Relaxed structures from a DFT study of these cases:
- pinacolborane adsorbed on bare Cu(111)
- the reaction HBpin → B(pin)* + H* (HBpin = pinacolborane) on bare Cu(111)
- the reaction HBpin → C6H12BO2* + H* (by C-H scission; HBpin = pinacolborane) on bare Cu(111)

They can include metastable forms and reference structures, such as a clean host or a free molecule. Learned potentials proposed many of the starting structures, and made any amorphous part.

A molecule (BC6H13O2), relaxed in r2SCAN+rVV10:
22
BC6H13O2
B -0.417 -1.924 1.097
H -0.637 -2.938 1.675
O 0.823 -1.358 1.034
C 0.741 -0.273 0.061
C 1.641 0.857 0.515
C 1.227 -0.845 -1.264
C -0.787 0.058 0.062
C -1.35 0.483 -1.278
C -1.183 1.051 1.146
O -1.382 -1.222 0.436
H 1.539 1.716 -0.151
H 2.68 0.528 0.488
H 1.407 1.172 1.53
H 2.234 -1.239 -1.126
H 0.584 -1.659 -1.6
H 1.258 -0.08 -2.04
H -0.863 1.397 -1.624
H -1.218 -0.291 -2.032
H -2.417 0.684 -1.178
H -0.78 0.755 2.116
H -0.83 2.056 0.913
H -2.27 1.073 1.221

A slab (BC6Cu64H13O2), relaxed in r2SCAN+rVV10 with the first 32 atoms held:
86
Lattice="10.07 0 0 -5.035 8.7209 0 0 0 27.5" pbc="T T F"
Cu 0 1.454 6
Cu 2.518 1.454 6
Cu 5.035 1.454 6
Cu 7.552 1.454 6
Cu -1.259 3.634 6
Cu 1.259 3.634 6
Cu 3.776 3.634 6
Cu 6.294 3.634 6
Cu -2.518 5.814 6
Cu 0 5.814 6
Cu 2.518 5.814 6
Cu 5.035 5.814 6
Cu -3.776 7.994 6
Cu -1.259 7.994 6
Cu 1.259 7.994 6
Cu 3.776 7.994 6
Cu 1.259 0.727 8.056
Cu 3.776 0.727 8.056
Cu 6.294 0.727 8.056
Cu 8.811 0.727 8.056
Cu 0 2.907 8.056
Cu 2.518 2.907 8.056
Cu 5.035 2.907 8.056
Cu 7.552 2.907 8.056
Cu -1.259 5.087 8.056
Cu 1.259 5.087 8.056
Cu 3.776 5.087 8.056
Cu 6.294 5.087 8.056
Cu -2.518 7.267 8.056
Cu 0 7.267 8.056
Cu 2.518 7.267 8.056
Cu 5.035 7.267 8.056
Cu 2.513 0.005 10.094
Cu 5.026 0.003 10.095
Cu 7.541 0.003 10.09
Cu 10.063 0.006 10.093
Cu 1.253 2.186 10.097
Cu 3.769 2.183 10.094
Cu 6.283 2.186 10.098
Cu 8.803 2.186 10.097
Cu -0.007 4.367 10.098
Cu 2.507 4.365 10.095
Cu 5.028 4.375 10.127
Cu 7.544 4.364 10.102
Cu -1.265 6.548 10.094
Cu 1.249 6.546 10.095
Cu 3.778 6.537 10.121
Cu 6.275 6.538 10.121
Cu -0.008 1.466 12.127
Cu 2.507 1.458 12.14
Cu 5.022 1.453 12.13
Cu 7.544 1.455 12.128
Cu -1.26 3.639 12.135
Cu 1.246 3.639 12.14
Cu 3.749 3.625 12.119
Cu 6.296 3.625 12.135
Cu -2.508 5.823 12.121
Cu -0.01 5.821 12.141
Cu 2.489 5.817 12.124
Cu -3.776 8.015 12.117
Cu -1.267 8 12.14
Cu 1.246 8 12.134
Cu 3.758 8.012 12.111
Cu 5.02 5.825 12.233
H 6.236 3.637 14.474
O 5.157 5.625 14.513
H 3.778 8.061 14.51
H 2.623 5.964 14.918
H -4.569 8.236 14.881
B 5.841 4.578 15.093
C 4.547 7.88 15.27
C 4.587 6.416 15.632
H -2.794 6.963 15.741
C 3.185 5.874 15.852
H 3.201 4.821 16.14
H 4.281 8.474 16.149
O 6.009 4.711 16.429
H 2.661 6.445 16.62
C -3.227 6.93 16.744
C 5.588 6.069 16.776
H -3.438 7.95 17.064
H -2.49 6.5 17.422
H 4.176 5.307 18.224
C 4.972 6.046 18.157
H 4.563 7.028 18.405
H 5.736 5.799 18.894

A slab (BC6Cu64H13O2), relaxed in r2SCAN+rVV10 with the first 32 atoms held:
86
Lattice="10.07 0 0 -5.035 8.7209 0 0 0 27.5" pbc="T T F"
Cu 0 1.454 6
Cu 2.518 1.454 6
Cu 5.035 1.454 6
Cu 7.552 1.454 6
Cu -1.259 3.634 6
Cu 1.259 3.634 6
Cu 3.776 3.634 6
Cu 6.294 3.634 6
Cu -2.518 5.814 6
Cu 0 5.814 6
Cu 2.518 5.814 6
Cu 5.035 5.814 6
Cu -3.776 7.994 6
Cu -1.259 7.994 6
Cu 1.259 7.994 6
Cu 3.776 7.994 6
Cu 1.259 0.727 8.056
Cu 3.776 0.727 8.056
Cu 6.294 0.727 8.056
Cu 8.811 0.727 8.056
Cu 0 2.907 8.056
Cu 2.518 2.907 8.056
Cu 5.035 2.907 8.056
Cu 7.552 2.907 8.056
Cu -1.259 5.087 8.056
Cu 1.259 5.087 8.056
Cu 3.776 5.087 8.056
Cu 6.294 5.087 8.056
Cu -2.518 7.267 8.056
Cu 0 7.267 8.056
Cu 2.518 7.267 8.056
Cu 5.035 7.267 8.056
Cu 2.508 0.005 10.097
Cu 5.025 0.007 10.095
Cu 7.546 0.003 10.09
Cu 10.065 0.004 10.093
Cu 1.251 2.182 10.094
Cu 3.768 2.185 10.1
Cu 6.285 2.185 10.099
Cu 8.805 2.186 10.101
Cu -0.01 4.375 10.129
Cu 2.512 4.363 10.091
Cu 5.025 4.366 10.097
Cu 7.546 4.364 10.105
Cu -1.257 6.54 10.123
Cu 1.24 6.539 10.119
Cu 3.77 6.547 10.091
Cu 6.284 6.548 10.093
Cu -0.002 1.452 12.132
Cu 2.51 1.458 12.145
Cu 5.023 1.463 12.141
Cu 7.54 1.454 12.131
Cu -1.28 3.621 12.144
Cu 1.271 3.623 12.116
Cu 3.77 3.638 12.142
Cu 6.272 3.638 12.132
Cu -2.55 5.827 12.118
Cu 2.528 5.813 12.113
Cu 5.024 5.821 12.14
Cu -3.786 8.001 12.14
Cu -1.275 8.018 12.129
Cu 1.251 8.016 12.113
Cu 3.772 8.001 12.123
Cu -0.008 5.829 12.228
H -1.393 3.661 14.341
O -0.143 5.547 14.48
H 1.315 7.916 14.598
H 2.35 6.487 14.745
B -0.676 4.377 14.98
H 2.156 4.221 15.309
C 1.601 7.091 15.259
H -1.028 7.843 15.26
C 0.385 6.289 15.652
C -0.744 7.203 16.099
H 2.059 7.529 16.151
O -0.342 4.132 16.268
C 2.026 4.452 16.37
H -1.621 6.633 16.408
C 0.682 5.115 16.632
H 2.852 5.089 16.687
H 2.071 3.517 16.929
H -0.425 7.84 16.925
C 0.514 5.465 18.094
H -0.502 5.787 18.312
H 1.205 6.263 18.373
H 0.739 4.591 18.705

A slab (BC6Cu64H13O2), relaxed in r2SCAN+rVV10 with the first 32 atoms held:
86
Lattice="10.07 0 0 -5.035 8.7209 0 0 0 27.5" pbc="T T F"
Cu 0 1.454 6
Cu 2.518 1.454 6
Cu 5.035 1.454 6
Cu 7.552 1.454 6
Cu -1.259 3.634 6
Cu 1.259 3.634 6
Cu 3.776 3.634 6
Cu 6.294 3.634 6
Cu -2.518 5.814 6
Cu 0 5.814 6
Cu 2.518 5.814 6
Cu 5.035 5.814 6
Cu -3.776 7.994 6
Cu -1.259 7.994 6
Cu 1.259 7.994 6
Cu 3.776 7.994 6
Cu 1.259 0.727 8.056
Cu 3.776 0.727 8.056
Cu 6.294 0.727 8.056
Cu 8.811 0.727 8.056
Cu 0 2.907 8.056
Cu 2.518 2.907 8.056
Cu 5.035 2.907 8.056
Cu 7.552 2.907 8.056
Cu -1.259 5.087 8.056
Cu 1.259 5.087 8.056
Cu 3.776 5.087 8.056
Cu 6.294 5.087 8.056
Cu -2.518 7.267 8.056
Cu 0 7.267 8.056
Cu 2.518 7.267 8.056
Cu 5.035 7.267 8.056
Cu 2.509 0.002 10.102
Cu 5.024 0.004 10.104
Cu 7.548 0.005 10.092
Cu 10.06 0.002 10.093
Cu 1.248 2.184 10.09
Cu 3.768 2.186 10.099
Cu 6.288 2.186 10.097
Cu 8.804 2.183 10.091
Cu -0.009 4.377 10.12
Cu 2.513 4.366 10.096
Cu 5.027 4.365 10.101
Cu 7.541 4.363 10.091
Cu -1.258 6.542 10.13
Cu 1.241 6.539 10.122
Cu 3.769 6.546 10.097
Cu 6.283 6.546 10.094
Cu -0.012 1.453 12.123
Cu 2.504 1.466 12.13
Cu 5.029 1.471 12.131
Cu 7.544 1.459 12.139
Cu -1.284 3.625 12.112
Cu 1.262 3.629 12.113
Cu 3.77 3.639 12.142
Cu 6.281 3.638 12.144
Cu -2.553 5.809 12.116
Cu 2.526 5.815 12.13
Cu 5.023 5.819 12.146
Cu -3.797 7.997 12.132
Cu -1.28 8.02 12.146
Cu 1.266 8.015 12.116
Cu 3.767 7.999 12.139
Cu -0.003 5.812 12.228
H -1.187 8.104 14.327
O -0.196 6.071 14.472
H 1.108 3.615 14.596
H -0.648 3.448 14.752
B -0.931 7.126 14.969
H 2.234 5.677 15.242
C 0.255 3.789 15.261
H -2.5 4.767 15.317
C 0.181 5.245 15.646
C 1.543 5.758 16.084
H 0.404 3.177 16.154
O -1.305 6.97 16.259
C -2.231 4.767 16.377
H 1.497 6.805 16.39
C -0.977 5.59 16.63
H -2.101 3.734 16.699
H 1.936 5.164 16.911
H 7.013 5.206 16.937
C -0.584 5.564 18.09
H 0.212 6.275 18.302
H -0.249 4.565 18.374
H -1.448 5.821 18.704

A slab (BC6Cu64H13O2), relaxed in r2SCAN+rVV10 with the first 32 atoms held:
86
Lattice="10.07 0 0 -5.035 8.7209 0 0 0 27.5" pbc="T T F"
Cu 0 1.454 6
Cu 2.518 1.454 6
Cu 5.035 1.454 6
Cu 7.552 1.454 6
Cu -1.259 3.634 6
Cu 1.259 3.634 6
Cu 3.776 3.634 6
Cu 6.294 3.634 6
Cu -2.518 5.814 6
Cu 0 5.814 6
Cu 2.518 5.814 6
Cu 5.035 5.814 6
Cu -3.776 7.994 6
Cu -1.259 7.994 6
Cu 1.259 7.994 6
Cu 3.776 7.994 6
Cu 1.259 0.727 8.056
Cu 3.776 0.727 8.056
Cu 6.294 0.727 8.056
Cu 8.811 0.727 8.056
Cu 0 2.907 8.056
Cu 2.518 2.907 8.056
Cu 5.035 2.907 8.056
Cu 7.552 2.907 8.056
Cu -1.259 5.087 8.056
Cu 1.259 5.087 8.056
Cu 3.776 5.087 8.056
Cu 6.294 5.087 8.056
Cu -2.518 7.267 8.056
Cu 0 7.267 8.056
Cu 2.518 7.267 8.056
Cu 5.035 7.267 8.056
Cu 2.507 0.005 10.098
Cu 5.026 0.003 10.097
Cu 7.547 0.002 10.09
Cu 10.061 0.003 10.095
Cu -1.265 2.197 10.12
Cu 1.251 2.181 10.094
Cu 3.766 2.186 10.098
Cu 6.284 2.183 10.094
Cu -2.514 4.359 10.12
Cu -0.017 4.363 10.13
Cu 2.511 4.366 10.094
Cu 5.024 4.368 10.094
Cu -1.265 6.545 10.104
Cu 1.25 6.542 10.102
Cu 3.771 6.546 10.096
Cu 6.281 6.546 10.093
Cu 0.001 1.443 12.127
Cu 7.536 1.444 12.112
Cu 2.509 1.457 12.143
Cu 5.017 1.457 12.128
Cu 1.274 3.628 12.115
Cu 3.77 3.64 12.143
Cu 6.264 3.64 12.115
Cu -2.543 5.836 12.116
Cu -0.003 5.841 12.146
Cu 2.519 5.819 12.128
Cu 5.025 5.821 12.143
Cu -3.788 7.999 12.143
Cu -1.274 8.009 12.135
Cu 1.252 8.006 12.129
Cu 3.768 7.997 12.137
Cu -1.274 3.628 12.228
H 0.141 5.775 14.323
O -1.122 3.899 14.474
H 7.482 1.534 14.613
H 6.451 2.967 14.742
B -0.587 5.071 14.964
H -0.247 1.609 15.275
C 7.197 2.366 15.265
H 6.64 5.232 15.293
C -1.656 3.169 15.652
C -0.531 2.256 16.108
H 6.736 1.94 16.16
O -0.924 5.331 16.248
H 0.348 2.825 16.416
C 6.776 5.015 16.356
C -1.95 4.353 16.622
H 5.951 4.384 16.689
H -0.853 1.625 16.939
H -3.334 5.957 16.904
C -1.78 4.016 18.087
H -0.764 3.694 18.307
H 7.598 3.222 18.376
H -2.001 4.897 18.691

A slab (BC6Cu64H13O2), relaxed in r2SCAN+rVV10 with the first 32 atoms held:
86
Lattice="10.07 0 0 -5.035 8.7209 0 0 0 27.5" pbc="T T F"
Cu 0 1.454 6
Cu 2.518 1.454 6
Cu 5.035 1.454 6
Cu 7.552 1.454 6
Cu -1.259 3.634 6
Cu 1.259 3.634 6
Cu 3.776 3.634 6
Cu 6.294 3.634 6
Cu -2.518 5.814 6
Cu 0 5.814 6
Cu 2.518 5.814 6
Cu 5.035 5.814 6
Cu -3.776 7.994 6
Cu -1.259 7.994 6
Cu 1.259 7.994 6
Cu 3.776 7.994 6
Cu 1.259 0.727 8.056
Cu 3.776 0.727 8.056
Cu 6.294 0.727 8.056
Cu 8.811 0.727 8.056
Cu 0 2.907 8.056
Cu 2.518 2.907 8.056
Cu 5.035 2.907 8.056
Cu 7.552 2.907 8.056
Cu -1.259 5.087 8.056
Cu 1.259 5.087 8.056
Cu 3.776 5.087 8.056
Cu 6.294 5.087 8.056
Cu -2.518 7.267 8.056
Cu 0 7.267 8.056
Cu 2.518 7.267 8.056
Cu 5.035 7.267 8.056
Cu 2.507 0.004 10.097
Cu 5.025 0.007 10.095
Cu 7.546 0.002 10.09
Cu 10.064 0.004 10.092
Cu 1.251 2.181 10.094
Cu 3.768 2.184 10.1
Cu 6.285 2.184 10.099
Cu 8.805 2.187 10.105
Cu -0.012 4.373 10.13
Cu 2.512 4.363 10.09
Cu 5.026 4.366 10.096
Cu 7.548 4.362 10.107
Cu -1.257 6.54 10.121
Cu 1.241 6.539 10.117
Cu 3.77 6.547 10.09
Cu 6.283 6.548 10.092
Cu 7.537 1.45 12.129
Cu -0.002 1.45 12.132
Cu 2.509 1.457 12.144
Cu 5.023 1.461 12.142
Cu 1.27 3.623 12.115
Cu 3.769 3.638 12.141
Cu 6.27 3.636 12.129
Cu -2.55 5.828 12.116
Cu 2.527 5.814 12.11
Cu 5.024 5.82 12.139
Cu -3.787 8 12.139
Cu -1.275 8.018 12.13
Cu 1.25 8.015 12.115
Cu 3.772 8.001 12.123
Cu -1.279 3.621 12.158
Cu -0.006 5.832 12.221
H -1.431 3.664 14.262
O -0.161 5.529 14.497
H 2.357 6.474 14.657
H 1.275 7.872 14.728
H 2.237 4.156 14.929
B -0.631 4.297 14.896
C 1.637 7.002 15.285
H -0.983 7.68 15.646
C 0.48 6.126 15.694
C 2.204 4.251 16.019
O -0.162 3.892 16.098
H 2.158 7.369 16.174
H 3.05 4.862 16.335
H 2.313 3.254 16.447
C -0.608 6.949 16.365
C 0.885 4.846 16.486
H -1.442 6.323 16.686
H -0.215 7.485 17.23
C 0.854 5.004 17.99
H -0.14 5.272 18.343
H 1.56 5.775 18.304
H 1.145 4.064 18.46

A slab (BC6Cu64H13O2), relaxed in r2SCAN+rVV10 with the first 32 atoms held:
86
Lattice="10.07 0 0 -5.035 8.7209 0 0 0 27.5" pbc="T T F"
Cu 0 1.454 6
Cu 2.518 1.454 6
Cu 5.035 1.454 6
Cu 7.552 1.454 6
Cu -1.259 3.634 6
Cu 1.259 3.634 6
Cu 3.776 3.634 6
Cu 6.294 3.634 6
Cu -2.518 5.814 6
Cu 0 5.814 6
Cu 2.518 5.814 6
Cu 5.035 5.814 6
Cu -3.776 7.994 6
Cu -1.259 7.994 6
Cu 1.259 7.994 6
Cu 3.776 7.994 6
Cu 1.259 0.727 8.056
Cu 3.776 0.727 8.056
Cu 6.294 0.727 8.056
Cu 8.811 0.727 8.056
Cu 0 2.907 8.056
Cu 2.518 2.907 8.056
Cu 5.035 2.907 8.056
Cu 7.552 2.907 8.056
Cu -1.259 5.087 8.056
Cu 1.259 5.087 8.056
Cu 3.776 5.087 8.056
Cu 6.294 5.087 8.056
Cu -2.518 7.267 8.056
Cu 0 7.267 8.056
Cu 2.518 7.267 8.056
Cu 5.035 7.267 8.056
Cu 2.507 0.003 10.093
Cu 5.029 0.006 10.097
Cu 7.545 0.005 10.097
Cu 10.058 0.006 10.094
Cu 1.249 2.183 10.093
Cu 3.769 2.184 10.098
Cu 6.286 2.185 10.101
Cu 8.802 2.183 10.095
Cu -0.01 4.378 10.123
Cu 2.511 4.365 10.094
Cu 5.028 4.366 10.097
Cu 7.543 4.363 10.096
Cu -1.257 6.539 10.125
Cu 1.238 6.54 10.124
Cu 3.769 6.548 10.093
Cu 6.284 6.548 10.094
Cu -0.013 1.458 12.134
Cu 2.507 1.458 12.132
Cu 5.026 1.462 12.142
Cu 7.542 1.459 12.143
Cu -1.282 3.626 12.125
Cu 1.258 3.626 12.112
Cu 3.774 3.637 12.128
Cu 6.281 3.637 12.143
Cu -2.549 5.814 12.115
Cu 2.525 5.821 12.117
Cu 5.022 5.82 12.138
Cu -3.795 8.005 12.125
Cu -1.273 8.018 12.118
Cu 1.254 8.013 12.131
Cu 3.766 8.002 12.138
Cu -0.004 5.816 12.248
H 2.163 4.357 14.506
O -0.219 5.822 14.562
H -2.129 7.026 14.566
H 0.746 3.361 14.875
H 2.168 6.743 14.971
B -1.323 6.388 15.165
C 1.413 4.128 15.27
C 0.672 5.382 15.665
H -1.399 3.587 15.758
C 1.636 6.532 15.902
H 1.941 3.72 16.135
H 1.112 7.439 16.208
O -1.391 6.16 16.498
H 2.373 6.273 16.664
C -1.036 3.811 16.763
C -0.359 5.174 16.815
H -0.354 3.016 17.07
H -1.889 3.819 17.441
C 0.179 5.466 18.199
H 0.519 6.497 18.285
H 1.012 4.799 18.432
H -0.607 5.299 18.936

A slab (BC6Cu64H13O2), relaxed in r2SCAN+rVV10 with the first 32 atoms held:
86
Lattice="10.07 0 0 -5.035 8.7209 0 0 0 27.5" pbc="T T F"
Cu 0 1.454 6
Cu 2.518 1.454 6
Cu 5.035 1.454 6
Cu 7.552 1.454 6
Cu -1.259 3.634 6
Cu 1.259 3.634 6
Cu 3.776 3.634 6
Cu 6.294 3.634 6
Cu -2.518 5.814 6
Cu 0 5.814 6
Cu 2.518 5.814 6
Cu 5.035 5.814 6
Cu -3.776 7.994 6
Cu -1.259 7.994 6
Cu 1.259 7.994 6
Cu 3.776 7.994 6
Cu 1.259 0.727 8.056
Cu 3.776 0.727 8.056
Cu 6.294 0.727 8.056
Cu 8.811 0.727 8.056
Cu 0 2.907 8.056
Cu 2.518 2.907 8.056
Cu 5.035 2.907 8.056
Cu 7.552 2.907 8.056
Cu -1.259 5.087 8.056
Cu 1.259 5.087 8.056
Cu 3.776 5.087 8.056
Cu 6.294 5.087 8.056
Cu -2.518 7.267 8.056
Cu 0 7.267 8.056
Cu 2.518 7.267 8.056
Cu 5.035 7.267 8.056
Cu 5.019 0.001 10.115
Cu 7.547 0.001 10.093
Cu 10.061 0.002 10.089
Cu 1.247 2.202 10.108
Cu 3.767 2.188 10.096
Cu 6.29 2.184 10.095
Cu 8.804 2.186 10.099
Cu -2.522 4.369 10.1
Cu -0.012 4.369 10.099
Cu 2.51 4.364 10.092
Cu 5.03 4.369 10.098
Cu -3.77 6.541 10.103
Cu -1.245 6.547 10.109
Cu 1.237 6.537 10.11
Cu 3.751 6.535 10.115
Cu -2.522 8.718 10.107
Cu -0.01 1.457 12.132
Cu 2.501 1.478 12.116
Cu 5.03 1.479 12.126
Cu 7.541 1.455 12.137
Cu -1.286 3.601 12.134
Cu 3.786 3.639 12.128
Cu 6.284 3.643 12.132
Cu 5.035 5.822 12.127
Cu -3.812 8.006 12.12
Cu 1.267 8.022 12.114
Cu 3.764 7.997 12.136
Cu 1.257 3.634 12.179
Cu -2.496 5.824 12.158
Cu 2.505 5.818 12.181
Cu -1.281 8.035 12.174
Cu -0.039 5.792 12.252
H 1.272 5.084 13.125
B -1.31 6.277 13.91
O -1.071 7.573 14.381
O -1.676 5.442 14.935
H -3.667 7.426 15.043
H 1.966 0.368 15.069
C -3.06 8.138 15.608
C -1.623 7.659 15.742
H 0.657 6.151 16.015
H 4.113 0.927 16.097
C -1.503 6.173 16.195
H 0.269 8.402 16.484
C -0.789 8.652 16.522
H -3.518 8.292 16.586
C -0.116 5.818 16.71
H 6.5 5.807 16.714
H -0.045 4.734 16.803
C -2.579 5.717 17.156
H -2.415 4.671 17.417
H -1.11 8.68 17.565
H 0.07 6.266 17.687
H -2.546 6.309 18.073

A slab (BC6Cu64H13O2), relaxed in r2SCAN+rVV10 with the first 32 atoms held:
86
Lattice="10.07 0 0 -5.035 8.7209 0 0 0 27.5" pbc="T T F"
Cu 0 1.454 6
Cu 2.518 1.454 6
Cu 5.035 1.454 6
Cu 7.552 1.454 6
Cu -1.259 3.634 6
Cu 1.259 3.634 6
Cu 3.776 3.634 6
Cu 6.294 3.634 6
Cu -2.518 5.814 6
Cu 0 5.814 6
Cu 2.518 5.814 6
Cu 5.035 5.814 6
Cu -3.776 7.994 6
Cu -1.259 7.994 6
Cu 1.259 7.994 6
Cu 3.776 7.994 6
Cu 1.259 0.727 8.056
Cu 3.776 0.727 8.056
Cu 6.294 0.727 8.056
Cu 8.811 0.727 8.056
Cu 0 2.907 8.056
Cu 2.518 2.907 8.056
Cu 5.035 2.907 8.056
Cu 7.552 2.907 8.056
Cu -1.259 5.087 8.056
Cu 1.259 5.087 8.056
Cu 3.776 5.087 8.056
Cu 6.294 5.087 8.056
Cu -2.518 7.267 8.056
Cu 0 7.267 8.056
Cu 2.518 7.267 8.056
Cu 5.035 7.267 8.056
Cu 2.509 0.006 10.095
Cu 1.245 2.186 10.084
Cu 3.773 2.184 10.086
Cu 6.292 2.178 10.083
Cu 8.801 2.174 10.081
Cu -2.526 4.378 10.113
Cu -0.007 4.377 10.101
Cu 2.508 4.38 10.109
Cu 5.032 4.366 10.088
Cu -1.269 6.545 10.145
Cu 1.253 6.546 10.063
Cu 3.759 6.546 10.105
Cu -3.768 6.558 10.138
Cu -5.013 8.709 10.125
Cu -0.019 8.704 10.136
Cu 2.502 8.713 10.101
Cu 7.541 1.446 12.126
Cu -0.02 1.47 12.119
Cu 2.507 1.519 12.085
Cu 5.035 1.468 12.116
Cu -1.254 3.609 12.108
Cu 1.247 3.63 12.129
Cu 3.768 3.648 12.131
Cu 6.268 3.608 12.108
Cu 5.002 5.811 12.098
Cu 3.787 8.011 12.119
Cu -2.526 5.758 12.199
Cu 0.021 5.814 12.155
Cu 2.505 5.825 12.185
Cu -1.305 8.027 12.182
Cu 1.25 7.991 12.183
Cu -3.747 8.032 12.269
H 1.245 6.539 13.135
C -2.694 8.202 14.068
H -1.63 8.493 14.12
O -2.526 5.769 14.312
H 5.1 6.687 14.433
H 1.818 0.358 14.466
C -2.927 7.029 14.997
H -1.817 3.764 15.057
H -0.163 7.121 15.11
B -2.035 4.911 15.276
C 5.674 6.862 15.349
H 5.281 7.764 15.819
H 5.518 6.013 16.017
C -0.599 7.503 16.036
H -0.591 8.593 16
C -2.002 6.962 16.265
O -1.847 5.515 16.471
H 0.032 7.182 16.866
H -2.83 8.621 17.347
C -2.611 7.565 17.512
H -3.529 7.056 17.799
H -1.902 7.488 18.336
